Relaxed crystal structures

TlCr3S5 (C2/m), relaxed in r2SCAN:
{"group": "C2/m", "cell": {"a": 19.451, "b": 3.502, "c": 12.059, "beta": 122.45}, "sites": [["Tl", "4i", 0.2378, 0, 0.323], ["Cr", "2a", 0, 0, 0], ["Cr", "2c", 0, 0, 0.5], ["Cr", "4i", 0.3366, 0, 0.1121], ["Cr", "4i", 0.4862, 0, 0.7287], ["S", "4i", 0.0764, 0, 0.8941], ["S", "4i", 0.0905, 0, 0.4175], ["S", "4i", 0.244, 0, 0.8819], ["S", "4i", 0.4199, 0, 0.8464], ["S", "4i", 0.423, 0, 0.3499]]}

MnCr2S4 (Imma), relaxed in r2SCAN:
{"group": "Imma", "cell": {"a": 7.046, "b": 7.145, "c": 9.752}, "sites": [["Mn", "4a", 0, 0, 0], ["Cr", "4b", 0, 0, 0.5], ["Cr", "4c", 0.25, 0.25, 0.25], ["S", "8h", 0, 0.019, 0.2515], ["S", "8i", 0.2613, 0.25, 0.0024]]}

Cr3S4 (C2/m), relaxed in r2SCAN:
{"group": "I2/m", "cell": {"a": 6.077, "b": 3.488, "c": 11.42, "beta": 91.5}, "sites": [["Cr", "2a", 0, 0, 0], ["Cr", "4i", 0.9848, 0, 0.2639], ["S", "4i", 0.347, 0, 0.3644], ["S", "4i", 0.3231, 0, 0.8732]]}

Cr3S4 (I41/amd), relaxed in r2SCAN:
{"group": "I4_1/amd", "origin": 2, "cell": {"a": 7.419, "c": 9.088}, "sites": [["Cr", "4a", 0, 0.75, 0.125], ["Cr", "8d", 0, 0, 0.5], ["S", "16h", 0, 0.462, 0.237]]}

Cr3S4 (I41/amd), relaxed in r2SCAN:
{"group": "I4_1/amd", "origin": 2, "cell": {"a": 7.147, "c": 9.964}, "sites": [["Cr", "4a", 0, 0.75, 0.125], ["Cr", "8d", 0, 0, 0.5], ["S", "16h", 0, 0.0213, 0.2574]]}
